Relaxed structures from a DFT study of Sc on Rh's site at the 1/2⟨110⟩ 60° dislocation in Rh (Fm-3m)

They can include metastable forms and reference structures, such as a clean host or a free molecule. Learned potentials proposed many of the starting structures, and made any amorphous part.

The defect in the dipole's cell (Rh629Sc), relaxed in PBEsol with the first 423 atoms held:
630
Lattice="40.6923 0 -0.6684 1.2043 26.2167 0.6924 0 0 8.0214" pbc="T T T"
Rh 19.523 1.009 -0.283
Rh 24.29 0.858 -0.246
Rh 25.884 3.016 -0.175
Rh 21.156 3.115 -0.21
Rh 22.783 5.244 -0.15
Rh 38.204 7.618 -0.202
Rh 30.61 3.037 -0.112
Rh 35.337 3.162 -0.056
Rh 27.461 5.187 -0.125
Rh 32.133 5.243 -0.098
Rh 36.815 5.379 -0.078
Rh 24.398 7.395 -0.107
Rh 29.011 7.377 -0.102
Rh 19.806 7.525 -0.113
Rh 33.62 7.463 -0.122
Rh 25.966 9.565 -0.075
Rh 21.406 9.667 -0.066
Rh 40.088 3.338 0.003
Rh 22.964 11.813 -0.026
Rh 23.121 18.385 0.141
Rh 2.021 7.829 0.24
Rh 22.22 22.829 0.285
Rh 23.88 24.935 0.37
Rh 0.868 5.543 0.703
Rh 2.701 1.299 0.774
Rh 7.524 1.367 0.937
Rh 4.237 3.482 0.891
Rh 17.13 1.117 1.041
Rh 12.33 1.321 1.006
Rh 9.119 3.534 1.036
Rh 40.47 7.722 1.049
Rh 21.91 0.917 1.071
Rh 23.523 3.05 1.142
Rh 18.78 3.206 1.115
Rh 13.991 3.427 1.091
Rh 5.761 5.64 1.101
Rh 28.246 3.013 1.191
Rh 25.124 5.201 1.198
Rh 29.797 5.202 1.227
Rh 20.435 5.313 1.179
Rh 34.471 5.305 1.249
Rh 15.682 5.508 1.171
Rh 10.679 5.668 1.161
Rh 22.096 7.448 1.227
Rh 26.704 7.371 1.234
Rh 31.317 7.41 1.23
Rh 35.918 7.533 1.186
Rh 17.535 7.624 1.223
Rh 13.092 7.872 1.235
Rh 32.972 3.09 1.255
Rh 37.709 3.246 1.306
Rh 39.172 5.462 1.281
Rh 8.712 7.89 1.279
Rh 23.683 9.601 1.267
Rh 28.251 9.561 1.252
Rh 19.139 9.757 1.275
Rh 14.644 9.988 1.295
Rh 10.167 10.113 1.344
Rh 25.233 11.763 1.299
Rh 20.701 11.896 1.32
Rh 16.198 12.118 1.341
Rh 4.257 7.856 1.431
Rh 5.706 10.07 1.444
Rh 7.198 12.293 1.428
Rh 11.697 12.292 1.371
Rh 22.263 14.033 1.359
Rh 17.765 14.255 1.383
Rh 13.247 14.443 1.402
Rh 8.709 14.504 1.432
Rh 19.325 16.389 1.43
Rh 14.805 16.59 1.442
Rh 2.382 25.305 1.436
Rh 2.685 12.212 1.54
Rh 4.172 14.444 1.496
Rh 5.676 16.668 1.478
Rh 10.244 16.691 1.451
Rh 20.916 18.511 1.486
Rh 16.405 18.732 1.489
Rh 7.199 18.879 1.478
Rh 11.812 18.861 1.483
Rh 22.987 20.644 1.546
Rh 18.137 20.854 1.539
Rh 4.077 21.012 1.474
Rh 13.427 21.012 1.526
Rh 8.749 21.069 1.501
Rh 5.6 23.218 1.488
Rh 7.151 25.407 1.544
Rh 1.209 9.975 1.613
Rh 19.818 22.943 1.608
Rh 15.054 23.141 1.586
Rh 10.326 23.24 1.551
Rh 11.919 25.398 1.622
Rh 21.478 25.03 1.687
Rh 16.687 25.248 1.658
Rh 0.304 1.219 2.051
Rh 1.797 3.434 2.077
Rh 5.11 1.342 2.204
Rh 9.931 1.367 2.315
Rh 6.673 3.512 2.323
Rh 3.327 5.594 2.303
Rh 24.29 0.858 2.428
Rh 19.523 1.009 2.391
Rh 14.732 1.227 2.363
Rh 16.392 3.313 2.441
Rh 11.568 3.517 2.406
Rh 25.884 3.016 2.499
Rh 21.156 3.115 2.464
Rh 22.783 5.244 2.524
Rh 27.461 5.187 2.549
Rh 18.073 5.403 2.511
Rh 13.223 5.612 2.504
Rh 8.193 5.663 2.482
Rh 38.204 7.618 2.472
Rh 30.61 3.037 2.562
Rh 35.337 3.162 2.617
Rh 32.133 5.243 2.576
Rh 36.815 5.379 2.596
Rh 24.398 7.395 2.567
Rh 29.011 7.377 2.572
Rh 19.806 7.525 2.561
Rh 33.62 7.463 2.552
Rh 15.296 7.746 2.563
Rh 10.905 7.923 2.589
Rh 25.966 9.565 2.599
Rh 21.406 9.667 2.608
Rh 16.886 9.868 2.619
Rh 22.964 11.813 2.648
Rh 40.088 3.338 2.677
Rh 6.492 7.859 2.666
Rh 7.936 10.096 2.723
Rh 12.404 10.082 2.652
Rh 18.446 12.002 2.666
Rh 13.949 12.223 2.691
Rh 9.446 12.31 2.731
Rh 20.013 14.139 2.709
Rh 15.511 14.36 2.73
Rh 4.946 12.263 2.812
Rh 6.442 14.485 2.795
Rh 10.978 14.492 2.751
Rh 21.568 16.268 2.755
Rh 17.072 16.499 2.775
Rh 7.96 16.694 2.798
Rh 12.528 16.655 2.783
Rh 23.121 18.385 2.815
Rh 18.676 18.633 2.826
Rh 4.893 18.845 2.82
Rh 14.114 18.809 2.823
Rh 9.506 18.885 2.816
Rh 6.413 21.054 2.822
Rh 3.238 23.165 2.794
Rh 4.764 25.371 2.82
Rh 2.021 7.829 2.913
Rh 3.464 10.04 2.855
Rh 20.527 20.749 2.879
Rh 15.775 20.943 2.871
Rh 11.086 21.055 2.852
Rh 17.43 23.051 2.935
Rh 7.963 23.243 2.859
Rh 12.687 23.206 2.908
Rh 9.538 25.418 2.928
Rh 22.22 22.829 2.959
Rh 23.88 24.935 3.044
Rh 19.08 25.14 3.009
Rh 14.3 25.339 2.979
Rh 2.701 1.299 3.447
Rh 0.868 5.543 3.376
Rh 7.524 1.367 3.611
Rh 4.237 3.482 3.565
Rh 21.91 0.917 3.744
Rh 17.13 1.117 3.714
Rh 12.33 1.321 3.679
Rh 9.119 3.534 3.71
Rh 40.47 7.722 3.722
Rh 23.523 3.05 3.816
Rh 18.78 3.206 3.788
Rh 13.991 3.427 3.765
Rh 15.682 5.508 3.845
Rh 5.761 5.64 3.775
Rh 10.679 5.668 3.835
Rh 28.247 3.013 3.864
Rh 32.972 3.09 3.929
Rh 25.124 5.201 3.871
Rh 29.797 5.202 3.901
Rh 20.435 5.313 3.852
Rh 34.471 5.305 3.923
Rh 22.096 7.448 3.901
Rh 26.704 7.371 3.908
Rh 31.317 7.41 3.904
Rh 35.918 7.533 3.86
Rh 17.535 7.624 3.897
Rh 13.092 7.872 3.909
Rh 23.683 9.601 3.941
Rh 28.251 9.561 3.926
Rh 19.139 9.757 3.949
Rh 37.709 3.246 3.98
Rh 39.172 5.462 3.955
Rh 8.712 7.89 3.953
Rh 14.644 9.988 3.969
Rh 10.167 10.113 4.018
Rh 25.233 11.763 3.972
Rh 20.7 11.896 3.994
Rh 16.198 12.118 4.015
Rh 11.697 12.292 4.044
Rh 22.263 14.033 4.033
Rh 4.257 7.856 4.105
Rh 5.706 10.07 4.117
Rh 7.198 12.293 4.102
Rh 17.765 14.255 4.057
Rh 13.247 14.443 4.076
Rh 8.709 14.504 4.106
Rh 19.325 16.389 4.104
Rh 14.805 16.59 4.116
Rh 10.244 16.691 4.125
Rh 4.077 21.012 4.148
Rh 2.382 25.305 4.11
Rh 2.685 12.212 4.213
Rh 4.172 14.444 4.17
Rh 5.676 16.668 4.152
Rh 20.916 18.511 4.16
Rh 16.405 18.732 4.162
Rh 7.199 18.879 4.152
Rh 11.812 18.861 4.156
Rh 22.987 20.644 4.22
Rh 18.137 20.854 4.213
Rh 13.427 21.012 4.2
Rh 8.749 21.069 4.175
Rh 5.6 23.218 4.161
Rh 10.326 23.24 4.225
Rh 7.151 25.407 4.217
Rh 1.209 9.975 4.286
Rh 19.818 22.943 4.282
Rh 15.054 23.141 4.26
Rh 16.687 25.248 4.332
Rh 11.919 25.398 4.295
Rh 21.478 25.03 4.36
Rh 0.304 1.219 4.725
Rh 1.797 3.434 4.751
Rh 5.11 1.342 4.877
Rh 14.732 1.227 5.036
Rh 9.931 1.367 4.989
Rh 6.672 3.512 4.996
Rh 3.327 5.594 4.977
Rh 24.29 0.858 5.102
Rh 19.523 1.009 5.065
Rh 21.156 3.115 5.138
Rh 16.392 3.313 5.115
Rh 11.568 3.517 5.079
Rh 38.204 7.618 5.146
Rh 25.884 3.016 5.173
Rh 30.61 3.037 5.236
Rh 22.783 5.244 5.198
Rh 27.461 5.187 5.223
Rh 32.133 5.243 5.25
Rh 18.073 5.403 5.184
Rh 13.223 5.612 5.177
Rh 8.193 5.663 5.156
Rh 24.398 7.395 5.241
Rh 29.011 7.377 5.246
Rh 19.806 7.525 5.234
Rh 33.62 7.463 5.226
Rh 15.296 7.746 5.237
Rh 35.337 3.162 5.291
Rh 40.088 3.338 5.35
Rh 36.815 5.379 5.27
Rh 6.492 7.859 5.34
Rh 10.905 7.923 5.263
Rh 25.966 9.565 5.272
Rh 21.406 9.667 5.282
Rh 16.886 9.868 5.293
Rh 12.404 10.082 5.325
Rh 22.964 11.813 5.321
Rh 18.446 12.002 5.34
Rh 7.936 10.096 5.397
Rh 13.949 12.223 5.365
Rh 9.446 12.31 5.404
Rh 20.013 14.139 5.382
Rh 15.511 14.36 5.403
Rh 10.978 14.492 5.425
Rh 21.568 16.268 5.429
Rh 17.072 16.499 5.448
Rh 3.464 10.04 5.529
Rh 4.946 12.263 5.486
Rh 6.442 14.485 5.469
Rh 7.96 16.694 5.472
Rh 12.528 16.655 5.456
Rh 23.121 18.385 5.488
Rh 18.676 18.633 5.5
Rh 4.893 18.845 5.494
Rh 14.114 18.809 5.497
Rh 9.506 18.885 5.49
Rh 15.775 20.943 5.544
Rh 6.413 21.054 5.496
Rh 11.086 21.055 5.526
Rh 3.238 23.165 5.468
Rh 7.963 23.243 5.533
Rh 4.764 25.371 5.494
Rh 2.021 7.829 5.587
Rh 20.527 20.749 5.552
Rh 22.22 22.829 5.633
Rh 17.43 23.051 5.608
Rh 12.687 23.206 5.582
Rh 9.538 25.418 5.602
Rh 23.88 24.935 5.718
Rh 19.08 25.14 5.682
Rh 14.3 25.339 5.653
Rh 0.868 5.543 6.05
Rh 2.701 1.299 6.121
Rh 4.237 3.482 6.239
Rh 7.524 1.367 6.284
Rh 21.91 0.917 6.418
Rh 17.13 1.117 6.388
Rh 12.33 1.321 6.353
Rh 13.991 3.427 6.438
Rh 9.119 3.534 6.383
Rh 5.761 5.64 6.449
Rh 40.47 7.722 6.396
Rh 23.523 3.05 6.489
Rh 28.247 3.013 6.538
Rh 18.78 3.206 6.462
Rh 25.124 5.201 6.545
Rh 20.435 5.313 6.526
Rh 15.682 5.508 6.518
Rh 10.679 5.668 6.509
Rh 35.918 7.533 6.533
Rh 32.972 3.09 6.603
Rh 29.797 5.202 6.575
Rh 34.471 5.305 6.596
Rh 39.172 5.462 6.629
Rh 22.096 7.448 6.574
Rh 26.704 7.371 6.581
Rh 31.317 7.41 6.577
Rh 17.535 7.624 6.571
Rh 8.712 7.89 6.627
Rh 13.092 7.872 6.583
Rh 23.683 9.601 6.614
Rh 28.251 9.561 6.599
Rh 19.139 9.757 6.622
Rh 14.644 9.988 6.643
Rh 25.233 11.763 6.646
Rh 37.709 3.246 6.654
Rh 10.167 10.113 6.691
Rh 20.701 11.896 6.667
Rh 16.198 12.118 6.689
Rh 11.697 12.292 6.718
Rh 22.263 14.033 6.706
Rh 17.765 14.255 6.731
Rh 4.257 7.856 6.778
Rh 5.706 10.071 6.791
Rh 7.198 12.293 6.775
Rh 4.172 14.444 6.843
Rh 13.247 14.443 6.75
Rh 8.709 14.504 6.78
Rh 19.325 16.389 6.778
Rh 14.805 16.59 6.79
Rh 5.676 16.668 6.826
Rh 10.244 16.691 6.799
Rh 20.916 18.511 6.834
Rh 16.405 18.732 6.836
Rh 7.199 18.879 6.826
Rh 11.812 18.861 6.83
Rh 4.077 21.012 6.821
Rh 8.749 21.069 6.848
Rh 5.6 23.218 6.835
Rh 2.382 25.305 6.784
Rh 2.685 12.212 6.887
Rh 22.987 20.644 6.893
Rh 18.137 20.854 6.886
Rh 13.427 21.012 6.874
Rh 15.054 23.141 6.934
Rh 10.326 23.24 6.898
Rh 7.151 25.407 6.891
Rh 1.209 9.975 6.96
Rh 19.818 22.943 6.956
Rh 21.478 25.03 7.035
Rh 16.687 25.248 7.006
Rh 11.919 25.398 6.969
Rh 0.304 1.219 7.398
Rh 1.797 3.434 7.424
Rh 5.11 1.342 7.551
Rh 14.732 1.227 7.71
Rh 9.931 1.367 7.662
Rh 6.672 3.512 7.67
Rh 3.327 5.594 7.651
Rh 16.392 3.313 7.788
Rh 11.568 3.517 7.753
Rh 8.193 5.663 7.829
Rh 18.073 5.403 7.858
Rh 13.223 5.612 7.851
Rh 15.296 7.746 7.911
Rh 10.905 7.924 7.936
Rh 6.492 7.859 8.014
Rh 16.886 9.868 7.967
Rh 12.404 10.082 7.999
Rh 18.446 12.002 8.014
Rh 13.949 12.223 8.038
Rh 7.936 10.096 8.07
Rh 9.446 12.31 8.078
Rh 20.013 14.139 8.057
Rh 15.511 14.36 8.078
Rh 6.442 14.485 8.143
Rh 10.978 14.492 8.1
Rh 21.568 16.268 8.102
Rh 17.072 16.499 8.123
Rh 7.96 16.694 8.146
Rh 12.528 16.655 8.131
Rh 3.238 23.165 8.142
Rh 3.464 10.04 8.202
Rh 4.946 12.263 8.16
Rh 18.676 18.633 8.174
Rh 4.893 18.845 8.168
Rh 14.114 18.809 8.171
Rh 9.506 18.885 8.164
Rh 20.527 20.749 8.227
Rh 15.775 20.943 8.219
Rh 6.413 21.054 8.171
Rh 11.086 21.055 8.2
Rh 7.963 23.243 8.207
Rh 4.764 25.371 8.168
Rh 17.43 23.051 8.283
Rh 12.687 23.206 8.256
Rh 14.3 25.339 8.327
Rh 9.538 25.418 8.276
Rh 19.08 25.14 8.357
Rh 39.64 9.875 -0.299
Rh 29.055 0.853 -0.175
Rh 35.098 9.698 -0.168
Rh 36.582 11.939 -0.227
Rh 33.528 14.044 -0.152
Rh 33.827 0.949 -0.067
Rh 30.534 9.586 -0.1
Rh 27.502 11.75 -0.054
Rh 32.04 11.809 -0.115
Rh 38.598 1.123 0.005
Rh 24.514 13.964 0.008
Rh 29.013 13.962 -0.045
Rh 26.045 16.141 0.039
Rh 30.508 16.185 -0.05
Rh 31.947 18.403 -0.015
Rh 27.496 18.365 0.11
Rh 25.526 20.587 0.218
Rh 30.439 20.619 0.272
Rh 27.086 22.723 0.34
Rh 31.948 22.798 0.45
Rh 28.68 24.893 0.435
Rh 35.36 20.771 0.596
Rh 33.502 24.959 0.585
Rh 36.839 22.941 0.696
Rh 38.299 25.129 0.695
Rh 40.088 20.876 0.778
Rh 41.566 23.093 0.761
Rh 40.327 14.303 0.944
Rh 38.715 18.635 0.911
Rh 38.847 12.04 1.033
Rh 37.262 16.375 1.011
Rh 26.67 0.84 1.119
Rh 37.374 9.776 1.112
Rh 35.796 14.11 1.102
Rh 31.444 0.887 1.221
Rh 32.817 9.633 1.209
Rh 34.31 11.872 1.174
Rh 31.26 13.978 1.248
Rh 32.749 16.215 1.22
Sc 34.204 18.528 1.17
Rh 36.21 1.032 1.308
Rh 29.771 11.774 1.259
Rh 26.766 13.945 1.324
Rh 28.278 16.162 1.337
Rh 23.808 16.174 1.401
Rh 29.721 18.399 1.403
Rh 1.116 16.554 1.548
Rh 25.306 18.331 1.467
Rh 2.594 18.792 1.497
Rh 28.009 20.593 1.573
Rh 24.64 22.739 1.645
Rh 32.788 20.706 1.713
Rh 29.527 22.751 1.723
Rh 26.276 24.89 1.734
Rh 31.092 24.922 1.832
Rh 34.396 22.817 1.942
Rh 35.898 25.035 1.989
Rh 37.72 20.79 2.079
Rh 39.196 23.006 2.071
Rh 40.69 25.222 2.067
Rh 40.996 18.721 2.194
Rh 41.112 12.135 2.288
Rh 39.534 16.471 2.274
Rh 36.468 18.505 2.329
Rh 39.64 9.875 2.375
Rh 36.582 11.938 2.442
Rh 38.059 14.207 2.357
Rh 29.056 0.851 2.5
Rh 35.098 9.696 2.505
Rh 33.528 14.043 2.521
Rh 35.012 16.248 2.453
Rh 33.827 0.949 2.607
Rh 30.534 9.585 2.573
Rh 27.502 11.751 2.62
Rh 32.039 11.806 2.561
Rh 29.014 13.966 2.631
Rh 30.509 16.19 2.62
Rh 38.598 1.122 2.678
Rh 24.514 13.964 2.681
Rh 26.046 16.141 2.712
Rh 31.931 18.426 2.694
Rh 3.395 16.62 2.843
Rh 27.496 18.364 2.781
Rh 1.74 20.951 2.798
Rh 1.903 14.383 2.885
Rh 25.526 20.588 2.893
Rh 30.419 20.622 2.954
Rh 27.085 22.724 3.013
Rh 28.68 24.893 3.109
Rh 31.956 22.796 3.153
Rh 35.311 20.692 3.284
Rh 33.505 24.96 3.26
Rh 40.088 20.878 3.449
Rh 36.803 22.907 3.365
Rh 41.565 23.093 3.435
Rh 38.296 25.127 3.369
Rh 40.328 14.302 3.616
Rh 38.728 18.633 3.592
Rh 38.848 12.038 3.706
Rh 37.268 16.369 3.691
Rh 26.67 0.84 3.793
Rh 37.373 9.779 3.788
Rh 34.307 11.862 3.847
Rh 35.8 14.086 3.787
Rh 34.194 18.396 3.845
Rh 31.443 0.888 3.895
Rh 32.817 9.632 3.883
Rh 29.769 11.77 3.933
Rh 31.269 13.993 3.92
Rh 32.755 16.222 3.878
Rh 36.208 1.031 3.981
Rh 26.766 13.945 3.998
Rh 28.276 16.158 4.011
Rh 23.808 16.173 4.075
Rh 25.308 18.33 4.143
Rh 29.699 18.405 4.093
Rh 1.117 16.554 4.221
Rh 2.594 18.791 4.172
Rh 27.997 20.596 4.249
Rh 24.639 22.74 4.318
Rh 32.86 20.646 4.378
Rh 29.524 22.749 4.399
Rh 26.276 24.89 4.408
Rh 31.093 24.916 4.506
Rh 34.396 22.811 4.611
Rh 39.189 23.005 4.742
Rh 35.9 25.03 4.662
Rh 40.689 25.221 4.741
Rh 37.723 20.786 4.753
Rh 39.539 16.465 4.947
Rh 40.987 18.721 4.868
Rh 39.641 9.875 5.048
Rh 41.113 12.135 4.962
Rh 38.067 14.205 5.03
Rh 36.444 18.519 5.01
Rh 36.58 11.947 5.119
Rh 35.01 16.266 5.127
Rh 29.055 0.853 5.172
Rh 30.534 9.586 5.247
Rh 35.098 9.695 5.18
Rh 32.038 11.811 5.234
Rh 33.528 14.041 5.197
Rh 33.827 0.949 5.28
Rh 27.502 11.751 5.294
Rh 29.017 13.964 5.303
Rh 30.511 16.191 5.294
Rh 31.957 18.412 5.333
Rh 38.598 1.123 5.352
Rh 24.514 13.964 5.355
Rh 26.044 16.141 5.386
Rh 3.395 16.62 5.517
Rh 27.502 18.363 5.46
Rh 1.742 20.951 5.471
Rh 1.903 14.383 5.559
Rh 25.516 20.589 5.567
Rh 30.43 20.616 5.623
Rh 27.083 22.723 5.688
Rh 31.962 22.773 5.812
Rh 28.68 24.892 5.783
Rh 33.502 24.957 5.93
Rh 35.32 20.702 5.971
Rh 36.808 22.911 6.04
Rh 38.297 25.128 6.041
Rh 40.091 20.88 6.124
Rh 41.567 23.093 6.108
Rh 38.727 18.634 6.246
Rh 40.328 14.302 6.293
Rh 38.849 12.037 6.381
Rh 35.801 14.093 6.444
Rh 37.271 16.367 6.356
Rh 26.67 0.84 6.466
Rh 37.374 9.778 6.458
Rh 34.308 11.866 6.522
Rh 34.208 18.407 6.505
Rh 31.444 0.886 6.568
Rh 32.817 9.633 6.557
Rh 29.769 11.771 6.606
Rh 31.268 13.995 6.596
Rh 32.755 16.228 6.573
Rh 36.211 1.032 6.655
Rh 26.765 13.944 6.671
Rh 23.808 16.173 6.749
Rh 28.275 16.155 6.685
Rh 29.705 18.4 6.747
Rh 25.306 18.33 6.814
Rh 2.592 18.791 6.843
Rh 1.118 16.553 6.897
Rh 28.003 20.596 6.922
Rh 24.639 22.739 6.993
Rh 32.882 20.648 7.075
Rh 29.529 22.748 7.071
Rh 26.276 24.89 7.082
Rh 31.089 24.923 7.176
Rh 34.388 22.828 7.284
Rh 35.899 25.033 7.335
Rh 37.736 20.794 7.429
Rh 39.2 23.012 7.414
Rh 40.692 25.224 7.414
Rh 40.996 18.72 7.544
Rh 41.112 12.135 7.636
Rh 39.535 16.471 7.621
Rh 38.061 14.207 7.704
Rh 36.478 18.527 7.664
Rh 35.013 16.272 7.799
Rh 1.74 20.951 8.146
Rh 1.903 14.383 8.233
Rh 3.395 16.62 8.191
